Relaxed structures: P63/mmc MoSe2(0001) on P43212 SiO2(100)

14 cells of MoSe2(0001) on 2 of SiO2(100), with [5-4-10] along [001]; the film is strained by −0.9% and −1.8% in the plane and +1.0% along its normal. The learned potential PET-MAD placed the film on the substrate, for up to three pairs of terminations. DFT then relaxed up to 6 Å on each side of the interface, with the rest of the substrate held and the rest of the film rigid, and the same atoms of each slab alone.

The interface (56 Mo, 120 O, 112 Se and 60 Si atoms), relaxed in r2SCAN+rVV10:
348
Lattice="0 8.595 0 -15.0357 0 0 0 0 57.6" pbc="T T F"
O -13.29 5.461 7.212
O -5.772 5.461 7.212
O -8.188 4.099 7.527
O -0.67 4.099 7.527
O -10.722 3.102 7.651
O -3.204 3.102 7.651
O -8.773 0.838 7.8
O -1.255 0.838 7.8
Si -12.028 2.274 8.04
Si -4.51 2.274 8.04
O -13.435 2.917 8.037
O -5.918 2.917 8.037
Si -14.111 4.5 8.054
Si -6.593 4.5 8.054
Si -9.594 4.102 8.177
Si -2.076 4.102 8.177
O -11.87 0.785 8.449
O -4.353 0.785 8.449
Si -8.252 0.25 9.13
Si -0.734 0.25 9.13
O -10.127 5.172 9.169
O -2.609 5.172 9.169
O -14.2 8.269 9.236
O -6.682 8.269 9.236
O -14.387 4.699 9.647
O -6.869 4.699 9.647
Si -12.679 8.466 9.62
Si -5.161 8.466 9.62
O -11.798 7.124 9.691
O -4.28 7.124 9.691
O -9.128 7.562 9.765
O -1.61 7.562 9.765
Si -10.326 6.573 10.067
Si -2.808 6.573 10.067
O -8.273 1.399 10.322
O -0.755 1.399 10.322
O -12.458 0.732 10.977
O -4.94 0.732 10.977
Si -14.232 4.277 11.19
Si -6.714 4.277 11.19
O -12.939 3.292 11.356
O -5.421 3.292 11.356
O -10.457 2.41 11.455
O -2.939 2.41 11.455
Si -8.843 2.159 11.592
Si -1.325 2.159 11.592
O -10.358 6.044 11.584
O -2.84 6.044 11.584
O -8.095 3.594 11.689
O -0.577 3.594 11.689
Si -12.003 2.043 11.811
Si -4.485 2.043 11.811
O -14.03 5.618 12.047
O -6.512 5.618 12.047
O -8.46 1.347 12.921
O -0.942 1.347 12.921
Si -10.635 6.446 13.126
Si -3.117 6.446 13.126
O -12.157 1.724 13.374
O -4.639 1.724 13.374
Si -13.717 6.456 13.385
Si -6.199 6.456 13.385
O -12.167 6.871 13.365
O -4.649 6.871 13.365
O -14.6 7.793 13.427
O -7.082 7.793 13.427
O -9.73 7.718 13.509
O -2.212 7.718 13.509
Si -8.418 0.01 13.803
Si -0.9 0.01 13.803
O -10.253 5.174 14.031
O -2.735 5.174 14.031
O -14.011 5.569 14.697
O -6.494 5.569 14.697
Si -12.177 2.139 14.925
Si -4.659 2.139 14.925
O -13.489 3.026 15.219
O -5.971 3.026 15.219
O -10.841 2.951 15.301
O -3.323 2.951 15.301
Si -9.958 4.288 15.343
Si -2.44 4.288 15.343
O -8.398 0.425 15.354
O -0.88 0.425 15.354
O -8.408 3.872 15.363
O -0.89 3.872 15.363
Si -14.394 4.298 15.602
Si -6.876 4.298 15.602
O -12.219 0.802 15.807
O -4.701 0.802 15.807
O -10.334 5.1 16.68
O -2.817 5.1 16.68
Si -8.159 0 16.885
Si -0.642 0 16.885
O -14.155 4.723 17.133
O -6.638 4.723 17.133
O -14.146 8.17 17.124
O -6.628 8.17 17.124
Si -12.596 8.585 17.144
Si -5.078 8.585 17.144
O -11.713 7.248 17.186
O -4.195 7.248 17.186
O -9.065 7.323 17.268
O -1.547 7.323 17.268
Si -10.376 6.437 17.562
Si -2.858 6.437 17.562
O -8.542 1.272 17.79
O -1.024 1.272 17.79
O -12.301 0.877 18.456
O -4.783 0.877 18.456
Si -14.135 4.307 18.683
Si -6.617 4.307 18.683
O -12.823 3.421 18.978
O -5.306 3.421 18.978
Si -8.837 2.158 19.102
Si -1.319 2.158 19.102
O -10.387 2.574 19.122
O -2.869 2.574 19.122
O -7.954 3.495 19.06
O -0.436 3.495 19.06
O -10.396 6.021 19.113
O -2.878 6.021 19.113
Si -11.918 2.149 19.361
Si -4.401 2.149 19.361
O -14.093 5.644 19.566
O -6.575 5.644 19.566
O -8.34 1.312 20.363
O -1.007 1.354 20.427
Si -10.588 6.451 20.649
O -14.469 7.924 20.622
Si -3.076 6.409 20.662
O -4.697 1.696 20.882
O -12.088 1.772 20.945
Si -13.731 6.508 20.876
O -4.608 6.89 20.937
Si -6.153 6.348 20.954
O -12.133 6.742 20.978
O -9.752 7.798 20.953
O -2.089 7.621 21.053
O -7.081 7.665 21.075
Si -0.787 8.575 21.197
Si -8.385 8.593 21.269
O -2.775 5.134 21.598
O -10.013 5.279 21.597
O -6.271 5.384 22.223
O -14.291 5.924 22.26
Si -4.601 2.101 22.433
Si -12.109 2.462 22.412
O -13.204 3.605 22.44
O -0.715 3.8 22.611
O -0.593 0.425 22.706
O -3.186 2.8 22.689
Si -2.264 4.106 22.743
O -8.384 0.56 22.766
O -10.658 3.039 22.817
O -5.884 2.898 22.924
Si -9.796 4.391 22.927
O -8.277 4.006 23.129
Si -14.366 4.531 23.157
O -4.475 0.655 23.261
Si -6.677 4.282 23.405
O -12.409 1.336 23.578
Si -5.04 7.974 23.947
O -6.567 7.769 24.107
Si -7.972 0.107 24.244
O -2.545 4.799 24.21
O -10.415 5.285 24.201
Si -0.824 0.232 24.27
O -1.487 7.305 24.429
O -4.061 6.873 24.492
O -11.792 7.57 24.517
Si -12.796 0.226 24.622
O -9.092 7.534 24.592
O -14.257 4.738 24.697
Si -2.576 6.251 24.812
Si -10.435 6.751 24.808
O -14.309 8.459 24.787
O -6.356 4.75 24.851
O -1.561 1.38 25.012
O -7.786 1.234 25.28
Se -12.715 0.801 27.087
Se -14.934 3.253 27.079
Se -11.684 3.847 27.118
Se -13.874 6.285 27.094
Se -1.005 0.196 27.224
Se -9.5 1.437 27.156
Se -6.273 2.074 27.228
Se -3.148 2.632 27.173
Se -8.403 4.471 27.154
Se -5.252 5.107 27.221
Se -2.121 5.777 27.166
Se -10.564 6.86 27.199
Se -7.338 7.555 27.237
Se -4.215 8.233 27.245
Mo -14.56 1.417 28.774
Mo -11.316 2.012 28.805
Mo -1.671 3.852 28.787
Mo -13.495 4.466 28.776
Mo -10.234 5.026 28.824
Mo -0.574 6.942 28.829
Mo -12.434 7.512 28.758
Mo -9.159 8.184 28.827
Mo -5.969 0.224 28.917
Mo -2.745 0.825 28.887
Mo -8.096 2.648 28.854
Mo -4.867 3.288 28.925
Mo -7.033 5.701 28.892
Mo -3.857 6.364 28.9
Se -12.768 0.768 30.431
Se -10.636 6.918 30.443
Se -0.908 0.194 30.508
Se -9.557 1.411 30.506
Se -3.049 2.677 30.549
Se -14.912 3.246 30.454
Se -11.713 3.844 30.476
Se -8.488 4.472 30.543
Se -2.008 5.705 30.478
Se -13.822 6.305 30.468
Se -6.333 2.064 30.577
Se -5.25 5.133 30.59
Se -7.424 7.565 30.552
Se -4.17 8.205 30.583
Se -5.958 0.183 33.764
Se -2.736 0.797 33.764
Se -14.55 1.411 33.764
Se -11.328 2.025 33.764
Se -8.106 2.639 33.764
Se -4.884 3.253 33.764
Se -1.662 3.867 33.764
Se -13.476 4.481 33.764
Se -10.254 5.095 33.764
Se -7.032 5.708 33.764
Se -3.81 6.322 33.764
Se -0.588 6.936 33.764
Se -12.402 7.55 33.764
Se -9.18 8.164 33.764
Mo -0.948 0.187 35.44
Mo -12.762 0.801 35.44
Mo -9.54 1.414 35.44
Mo -6.318 2.028 35.44
Mo -3.096 2.642 35.44
Mo -14.91 3.256 35.44
Mo -11.688 3.87 35.44
Mo -8.466 4.484 35.44
Mo -5.244 5.098 35.44
Mo -2.022 5.712 35.44
Mo -13.836 6.326 35.44
Mo -10.614 6.94 35.44
Mo -7.392 7.554 35.44
Mo -4.17 8.168 35.44
Se -5.959 0.183 37.115
Se -2.737 0.797 37.115
Se -14.551 1.411 37.115
Se -11.329 2.025 37.115
Se -8.107 2.639 37.115
Se -4.885 3.253 37.115
Se -1.663 3.867 37.115
Se -13.477 4.48 37.115
Se -10.255 5.094 37.115
Se -7.033 5.708 37.115
Se -3.811 6.322 37.115
Se -0.589 6.936 37.115
Se -12.403 7.55 37.115
Se -9.181 8.164 37.115
Se -0.95 0.187 40.398
Se -12.764 0.801 40.398
Se -9.542 1.415 40.398
Se -6.32 2.029 40.398
Se -3.098 2.643 40.398
Se -14.912 3.257 40.398
Se -11.69 3.871 40.398
Se -8.468 4.485 40.398
Se -5.246 5.099 40.398
Se -2.024 5.713 40.398
Se -13.838 6.327 40.398
Se -10.616 6.941 40.398
Se -7.394 7.554 40.398
Se -4.172 8.168 40.398
Mo -5.96 0.184 42.073
Mo -2.739 0.798 42.073
Mo -14.552 1.412 42.073
Mo -11.33 2.026 42.073
Mo -8.108 2.639 42.073
Mo -4.887 3.253 42.073
Mo -1.665 3.867 42.073
Mo -13.478 4.481 42.073
Mo -10.257 5.095 42.073
Mo -7.035 5.709 42.073
Mo -3.813 6.323 42.073
Mo -0.591 6.937 42.073
Mo -12.404 7.551 42.073
Mo -9.182 8.165 42.073
Se -0.951 0.188 43.748
Se -12.765 0.801 43.748
Se -9.543 1.415 43.748
Se -6.321 2.029 43.748
Se -3.099 2.643 43.748
Se -14.913 3.257 43.748
Se -11.691 3.871 43.748
Se -8.469 4.485 43.748
Se -5.247 5.099 43.748
Se -2.025 5.713 43.748
Se -13.839 6.327 43.748
Se -10.617 6.941 43.748
Se -7.395 7.555 43.748
Se -4.173 8.169 43.748
Se -5.964 0.19 47.026
Se -2.742 0.804 47.026
Se -14.556 1.418 47.026
Se -11.334 2.032 47.026
Se -8.112 2.646 47.026
Se -4.89 3.26 47.026
Se -1.668 3.874 47.026
Se -13.482 4.488 47.026
Se -10.26 5.101 47.026
Se -7.038 5.715 47.026
Se -3.816 6.329 47.026
Se -0.594 6.943 47.026
Se -12.408 7.557 47.026
Se -9.186 8.171 47.026
Mo -0.955 0.193 48.69
Mo -12.768 0.807 48.69
Mo -9.546 1.421 48.69
Mo -6.324 2.035 48.69
Mo -3.102 2.649 48.69
Mo -14.916 3.263 48.69
Mo -11.694 3.877 48.69
Mo -8.472 4.491 48.69
Mo -5.25 5.105 48.69
Mo -2.029 5.719 48.69
Mo -13.842 6.332 48.69
Mo -10.62 6.947 48.69
Mo -7.398 7.56 48.69
Mo -4.176 8.174 48.69
Se -5.967 0.189 50.36
Se -2.745 0.803 50.36
Se -14.559 1.417 50.36
Se -11.337 2.031 50.36
Se -8.115 2.645 50.36
Se -4.893 3.259 50.36
Se -1.671 3.873 50.36
Se -13.485 4.487 50.36
Se -10.263 5.101 50.36
Se -7.041 5.715 50.36
Se -3.819 6.328 50.36
Se -0.597 6.942 50.36
Se -12.411 7.556 50.36
Se -9.189 8.17 50.36

The strained slab of P63/mmc MoSe2(0001) alone (56 Mo and 112 Se atoms), relaxed in r2SCAN+rVV10:
168
Lattice="0 8.595 0 -15.0357 0 0 0 0 38.4" pbc="T T F"
Se -3.064 0.494 7.6
Se -14.878 1.109 7.6
Se -11.656 1.722 7.6
Se -8.434 2.336 7.6
Se -5.212 2.95 7.6
Se -1.99 3.564 7.6
Se -13.804 4.178 7.6
Se -10.582 4.792 7.6
Se -7.36 5.406 7.6
Se -4.138 6.02 7.6
Se -0.916 6.634 7.6
Se -12.73 7.248 7.6
Se -9.508 7.862 7.6
Se -6.286 8.476 7.6
Mo -13.089 0.497 9.271
Mo -9.867 1.111 9.271
Mo -6.645 1.725 9.271
Mo -3.423 2.339 9.271
Mo -0.201 2.953 9.271
Mo -12.015 3.567 9.271
Mo -8.793 4.181 9.271
Mo -5.571 4.795 9.271
Mo -2.349 5.409 9.271
Mo -14.163 6.023 9.271
Mo -10.941 6.637 9.271
Mo -7.719 7.251 9.271
Mo -4.497 7.864 9.271
Mo -1.275 8.478 9.271
Se -3.064 0.494 10.944
Se -14.878 1.108 10.944
Se -11.656 1.722 10.944
Se -8.434 2.336 10.944
Se -5.212 2.95 10.944
Se -1.99 3.564 10.944
Se -13.804 4.178 10.944
Se -10.582 4.792 10.944
Se -7.36 5.406 10.944
Se -4.138 6.02 10.944
Se -0.916 6.634 10.944
Se -12.73 7.248 10.944
Se -9.508 7.862 10.944
Se -6.286 8.475 10.944
Se -13.088 0.49 14.208
Se -9.867 1.104 14.208
Se -6.645 1.718 14.208
Se -3.423 2.332 14.208
Se -0.201 2.945 14.208
Se -12.014 3.559 14.208
Se -8.793 4.173 14.208
Se -5.571 4.787 14.208
Se -2.349 5.401 14.208
Se -14.162 6.015 14.208
Se -10.941 6.629 14.208
Se -7.719 7.243 14.208
Se -4.497 7.857 14.208
Se -1.275 8.471 14.208
Mo -3.063 0.486 15.883
Mo -14.877 1.1 15.883
Mo -11.655 1.714 15.883
Mo -8.433 2.328 15.883
Mo -5.211 2.942 15.883
Mo -1.989 3.556 15.883
Mo -13.803 4.17 15.883
Mo -10.581 4.784 15.883
Mo -7.359 5.398 15.883
Mo -4.137 6.012 15.883
Mo -0.915 6.625 15.883
Mo -12.729 7.239 15.883
Mo -9.507 7.853 15.883
Mo -6.285 8.467 15.883
Se -13.088 0.49 17.558
Se -9.866 1.104 17.558
Se -6.644 1.718 17.558
Se -3.422 2.332 17.558
Se -0.2 2.946 17.558
Se -12.014 3.559 17.558
Se -8.792 4.173 17.558
Se -5.57 4.787 17.558
Se -2.348 5.401 17.558
Se -14.162 6.015 17.558
Se -10.94 6.629 17.558
Se -7.718 7.243 17.558
Se -4.496 7.857 17.558
Se -1.274 8.471 17.558
Se -3.061 0.485 20.842
Se -14.874 1.099 20.842
Se -11.652 1.713 20.842
Se -8.431 2.327 20.842
Se -5.209 2.941 20.842
Se -1.987 3.555 20.842
Se -13.8 4.169 20.842
Se -10.579 4.783 20.842
Se -7.357 5.397 20.842
Se -4.135 6.011 20.842
Se -0.913 6.625 20.842
Se -12.726 7.239 20.842
Se -9.505 7.853 20.842
Se -6.283 8.466 20.842
Mo -13.086 0.489 22.517
Mo -9.864 1.103 22.517
Mo -6.642 1.717 22.517
Mo -3.42 2.331 22.517
Mo -0.198 2.945 22.517
Mo -12.012 3.559 22.517
Mo -8.79 4.173 22.517
Mo -5.568 4.787 22.517
Mo -2.346 5.401 22.517
Mo -14.16 6.014 22.517
Mo -10.938 6.628 22.517
Mo -7.716 7.242 22.517
Mo -4.494 7.856 22.517
Mo -1.272 8.47 22.517
Se -3.06 0.485 24.192
Se -14.874 1.099 24.192
Se -11.652 1.713 24.192
Se -8.43 2.327 24.192
Se -5.208 2.941 24.192
Se -1.986 3.555 24.192
Se -13.8 4.169 24.192
Se -10.578 4.783 24.192
Se -7.356 5.397 24.192
Se -4.134 6.011 24.192
Se -0.912 6.625 24.192
Se -12.726 7.238 24.192
Se -9.504 7.852 24.192
Se -6.282 8.466 24.192
Se -13.083 0.483 27.469
Se -9.861 1.097 27.469
Se -6.639 1.711 27.469
Se -3.417 2.325 27.469
Se -0.195 2.938 27.469
Se -12.009 3.552 27.469
Se -8.787 4.166 27.469
Se -5.565 4.78 27.469
Se -2.343 5.394 27.469
Se -14.157 6.008 27.469
Se -10.935 6.622 27.469
Se -7.713 7.236 27.469
Se -4.491 7.85 27.469
Se -1.269 8.464 27.469
Mo -3.057 0.48 29.134
Mo -14.87 1.094 29.134
Mo -11.648 1.707 29.134
Mo -8.426 2.321 29.134
Mo -5.205 2.935 29.134
Mo -1.982 3.549 29.134
Mo -13.796 4.163 29.134
Mo -10.574 4.777 29.134
Mo -7.352 5.391 29.134
Mo -4.13 6.005 29.134
Mo -0.909 6.619 29.134
Mo -12.722 7.233 29.134
Mo -9.5 7.847 29.134
Mo -6.279 8.461 29.134
Se -13.08 0.484 30.804
Se -9.858 1.098 30.804
Se -6.636 1.712 30.804
Se -3.414 2.325 30.804
Se -0.192 2.939 30.804
Se -12.006 3.553 30.804
Se -8.784 4.167 30.804
Se -5.562 4.781 30.804
Se -2.34 5.395 30.804
Se -14.154 6.009 30.804
Se -10.932 6.623 30.804
Se -7.71 7.237 30.804
Se -4.488 7.851 30.804
Se -1.266 8.465 30.804

The interface (56 Mo, 120 O, 112 Se and 60 Si atoms), relaxed in r2SCAN+rVV10:
348
Lattice="0 8.595 0 -15.0357 0 0 0 0 56" pbc="T T F"
O -9.611 8.326 6.59
O -2.093 8.326 6.59
O -12.152 1.712 6.814
O -4.634 1.712 6.814
O -8.225 2.144 6.999
O -0.707 2.144 6.999
O -14.627 8.173 7.17
O -7.109 8.173 7.17
Si -8.407 0.675 7.376
Si -0.889 0.675 7.376
Si -10.496 7.324 7.412
Si -2.979 7.324 7.412
O -12.065 7.532 7.51
O -4.548 7.532 7.51
O -9.965 5.899 7.789
O -2.448 5.899 7.789
Si -13.585 7.311 7.928
Si -6.067 7.311 7.928
Si -12.041 2.366 8.21
Si -4.523 2.366 8.21
O -10.812 3.443 8.419
O -3.294 3.443 8.419
O -13.795 5.816 8.382
O -6.277 5.816 8.382
O -13.352 3.193 8.766
O -5.834 3.193 8.766
O -8.281 4.186 8.797
O -0.763 4.186 8.797
Si -9.813 4.587 8.815
Si -2.295 4.587 8.815
O -8.826 0.15 8.948
O -1.309 0.15 8.948
Si -14.268 4.413 9.152
Si -6.75 4.413 9.152
O -11.797 1.221 9.424
O -4.279 1.221 9.424
O -13.918 8.314 10.04
O -6.401 8.314 10.04
O -10.207 5.206 10.247
O -2.69 5.206 10.247
Si -8.078 0.003 10.392
Si -0.56 0.003 10.392
Si -12.348 0.225 10.523
Si -4.83 0.225 10.523
O -11.413 7.483 10.555
O -3.895 7.483 10.555
O -14.126 4.816 10.707
O -6.608 4.816 10.707
Si -10.204 6.528 11.148
Si -2.686 6.528 11.148
O -8.752 7.283 11.077
O -1.234 7.283 11.077
O -8.319 1.27 11.35
O -0.801 1.27 11.35
O -12.301 0.877 11.995
O -4.783 0.877 11.995
Si -14.135 4.307 12.223
Si -6.617 4.307 12.223
O -12.823 3.421 12.518
O -5.306 3.421 12.518
Si -8.837 2.158 12.641
Si -1.319 2.158 12.641
O -7.954 3.495 12.6
O -0.436 3.495 12.6
O -10.387 2.574 12.662
O -2.869 2.574 12.662
O -10.396 6.021 12.652
O -2.878 6.021 12.652
Si -11.918 2.149 12.9
Si -4.401 2.149 12.9
O -14.093 5.644 13.106
O -6.575 5.644 13.106
O -8.46 1.347 13.978
O -0.942 1.347 13.978
Si -10.635 6.446 14.183
Si -3.117 6.446 14.183
O -12.157 1.724 14.432
O -4.639 1.724 14.432
Si -13.717 6.456 14.442
Si -6.199 6.456 14.442
O -12.167 6.871 14.422
O -4.649 6.871 14.422
O -14.6 7.793 14.484
O -7.082 7.793 14.484
O -9.73 7.718 14.566
O -2.212 7.718 14.566
Si -8.418 0.01 14.861
Si -0.9 0.01 14.861
O -10.253 5.174 15.089
O -2.735 5.174 15.089
O -14.011 5.569 15.754
O -6.494 5.569 15.754
Si -12.177 2.139 15.982
Si -4.659 2.139 15.982
O -13.489 3.026 16.277
O -5.971 3.026 16.277
O -8.398 0.425 16.411
O -0.88 0.425 16.411
O -10.841 2.951 16.358
O -3.323 2.951 16.358
O -8.408 3.872 16.421
O -0.89 3.872 16.421
Si -9.958 4.288 16.4
Si -2.44 4.288 16.4
Si -14.394 4.298 16.659
Si -6.876 4.298 16.659
O -12.219 0.802 16.865
O -4.701 0.802 16.865
O -10.334 5.1 17.737
O -2.817 5.1 17.737
Si -8.159 0 17.942
Si -0.642 0 17.942
O -14.155 4.723 18.191
O -6.638 4.723 18.191
O -11.713 7.248 18.243
O -4.195 7.248 18.243
O -14.146 8.17 18.181
O -6.628 8.17 18.181
Si -12.596 8.585 18.201
Si -5.078 8.585 18.201
O -9.065 7.323 18.325
O -1.547 7.323 18.325
Si -10.376 6.437 18.62
Si -2.858 6.437 18.62
O -8.542 1.272 18.848
O -1.024 1.272 18.848
O -12.287 1.012 19.382
O -4.718 0.897 19.466
Si -6.509 4.305 19.733
Si -14.172 4.351 19.757
O -10.337 2.781 19.945
O -5.11 3.505 19.853
Si -8.832 2.196 20.141
O -12.833 3.521 20.113
O -0.462 3.508 20.107
Si -1.222 2.086 20.23
O -7.784 3.426 20.173
O -10.395 6.03 20.187
O -2.894 6 20.192
Si -11.832 2.265 20.272
Si -4.379 2.165 20.383
O -2.791 2.426 20.434
O -6.487 5.627 20.649
O -14.219 5.702 20.639
O -0.59 1.301 21.473
O -8.73 1.427 21.533
O -7.102 8.02 21.618
O -11.889 1.643 21.728
Si -10.712 6.592 21.675
Si -3.085 6.623 21.678
O -12.248 7.078 21.713
O -4.99 1.812 21.818
Si -6.22 6.711 21.815
O -2.223 7.946 21.82
O -4.636 6.955 21.936
Si -13.722 6.49 21.965
O -9.647 7.668 22.12
Si -8.389 0.102 22.442
O -14.744 7.613 22.404
Si -0.943 0.102 22.549
O -10.668 5.318 22.728
O -2.584 5.523 22.834
O -13.618 5.349 23.176
O -6.697 6.049 23.247
Si -12.004 1.73 23.31
Si -4.847 2.267 23.347
O -3.372 3.062 23.39
O -5.939 3.533 23.524
O -0.709 3.796 23.479
O -13.377 2.658 23.557
O -8.512 4.136 23.642
Si -2.267 4.146 23.56
O -10.796 2.824 23.718
Si -10.105 4.226 23.709
Si -14.173 3.989 23.772
Si -7.008 4.633 23.868
O -8.161 0.382 23.958
O -1.228 0.588 23.999
O -11.963 0.381 24.074
O -4.94 1.133 24.393
Se -10.532 4.788 26.112
Se -9.492 7.88 26.111
Se -3.067 0.495 26.199
Se -14.886 1.091 26.158
Se -11.668 1.689 26.235
Se -8.401 2.258 26.163
Se -2.066 3.645 26.187
Se -13.848 4.219 26.165
Se -7.262 5.324 26.206
Se -4.141 6.047 26.221
Se -0.946 6.696 26.171
Se -12.749 7.298 26.152
Se -6.283 8.477 26.182
Se -5.201 2.929 26.305
Mo -9.862 1.091 27.839
Mo -0.219 2.949 27.81
Mo -11.999 3.565 27.813
Mo -8.773 4.124 27.819
Mo -14.177 6.065 27.829
Mo -10.935 6.653 27.796
Mo -7.731 7.246 27.83
Mo -13.099 0.511 27.868
Mo -6.654 1.692 27.889
Mo -3.422 2.326 27.888
Mo -5.527 4.79 27.934
Mo -2.346 5.461 27.884
Mo -4.505 7.882 27.893
Mo -1.27 8.507 27.871
Se -14.877 1.152 29.535
Se -11.651 1.746 29.522
Se -8.456 2.32 29.537
Se -1.968 3.584 29.519
Se -13.804 4.185 29.462
Se -10.575 4.793 29.459
Se -7.385 5.387 29.511
Se -0.889 6.663 29.543
Se -12.712 7.244 29.505
Se -9.519 7.842 29.501
Se -3.054 0.502 29.566
Se -5.204 2.923 29.585
Se -4.116 6.044 29.584
Se -6.319 8.443 29.551
Se -13.091 0.507 32.775
Se -9.868 1.121 32.775
Se -6.647 1.735 32.775
Se -3.425 2.349 32.775
Se -0.203 2.962 32.775
Se -12.017 3.576 32.775
Se -8.794 4.19 32.775
Se -5.573 4.804 32.775
Se -2.351 5.418 32.775
Se -14.164 6.032 32.775
Se -10.943 6.646 32.775
Se -7.721 7.26 32.775
Se -4.499 7.874 32.775
Se -1.277 8.488 32.775
Mo -3.065 0.503 34.45
Mo -14.879 1.117 34.45
Mo -11.657 1.731 34.45
Mo -8.435 2.345 34.45
Mo -5.213 2.959 34.45
Mo -1.991 3.573 34.45
Mo -13.805 4.187 34.45
Mo -10.583 4.801 34.45
Mo -7.361 5.415 34.45
Mo -4.139 6.029 34.45
Mo -0.917 6.643 34.45
Mo -12.731 7.256 34.45
Mo -9.509 7.87 34.45
Mo -6.287 8.484 34.45
Se -13.09 0.507 36.125
Se -9.868 1.121 36.125
Se -6.646 1.735 36.125
Se -3.424 2.349 36.125
Se -0.202 2.963 36.125
Se -12.016 3.577 36.125
Se -8.794 4.191 36.125
Se -5.572 4.804 36.125
Se -2.35 5.418 36.125
Se -14.164 6.032 36.125
Se -10.942 6.646 36.125
Se -7.72 7.26 36.125
Se -4.498 7.874 36.125
Se -1.276 8.488 36.125
Se -3.063 0.503 39.408
Se -14.877 1.117 39.408
Se -11.655 1.73 39.408
Se -8.433 2.344 39.408
Se -5.211 2.958 39.408
Se -1.989 3.572 39.408
Se -13.803 4.186 39.408
Se -10.581 4.8 39.408
Se -7.359 5.414 39.408
Se -4.137 6.028 39.408
Se -0.915 6.642 39.408
Se -12.729 7.256 39.408
Se -9.507 7.87 39.408
Se -6.285 8.484 39.408
Mo -13.088 0.506 41.083
Mo -9.866 1.12 41.083
Mo -6.644 1.734 41.083
Mo -3.422 2.348 41.083
Mo -0.2 2.962 41.083
Mo -12.014 3.576 41.083
Mo -8.792 4.19 41.083
Mo -5.57 4.804 41.083
Mo -2.348 5.418 41.083
Mo -14.162 6.032 41.083
Mo -10.94 6.645 41.083
Mo -7.718 7.259 41.083
Mo -4.496 7.873 41.083
Mo -1.274 8.487 41.083
Se -3.062 0.502 42.758
Se -14.876 1.116 42.758
Se -11.654 1.73 42.758
Se -8.432 2.344 42.758
Se -5.21 2.958 42.758
Se -1.988 3.572 42.758
Se -13.802 4.186 42.758
Se -10.58 4.8 42.758
Se -7.358 5.414 42.758
Se -4.136 6.028 42.758
Se -0.914 6.642 42.758
Se -12.728 7.256 42.758
Se -9.506 7.869 42.758
Se -6.284 8.483 42.758
Se -13.085 0.5 46.036
Se -9.863 1.114 46.036
Se -6.641 1.728 46.036
Se -3.419 2.342 46.036
Se -0.197 2.956 46.036
Se -12.011 3.569 46.036
Se -8.789 4.183 46.036
Se -5.567 4.797 46.036
Se -2.345 5.411 46.036
Se -14.159 6.025 46.036
Se -10.937 6.639 46.036
Se -7.715 7.253 46.036
Se -4.493 7.867 46.036
Se -1.271 8.481 46.036
Mo -3.058 0.497 47.7
Mo -14.872 1.111 47.7
Mo -11.65 1.724 47.7
Mo -8.428 2.338 47.7
Mo -5.207 2.952 47.7
Mo -1.984 3.566 47.7
Mo -13.798 4.18 47.7
Mo -10.576 4.794 47.7
Mo -7.354 5.408 47.7
Mo -4.133 6.022 47.7
Mo -0.911 6.636 47.7
Mo -12.724 7.25 47.7
Mo -9.502 7.864 47.7
Mo -6.28 8.478 47.7
Se -13.082 0.501 49.37
Se -9.86 1.115 49.37
Se -6.638 1.729 49.37
Se -3.416 2.343 49.37
Se -0.194 2.957 49.37
Se -12.008 3.57 49.37
Se -8.786 4.184 49.37
Se -5.564 4.798 49.37
Se -2.342 5.412 49.37
Se -14.156 6.026 49.37
Se -10.934 6.64 49.37
Se -7.712 7.254 49.37
Se -4.49 7.868 49.37
Se -1.268 8.482 49.37
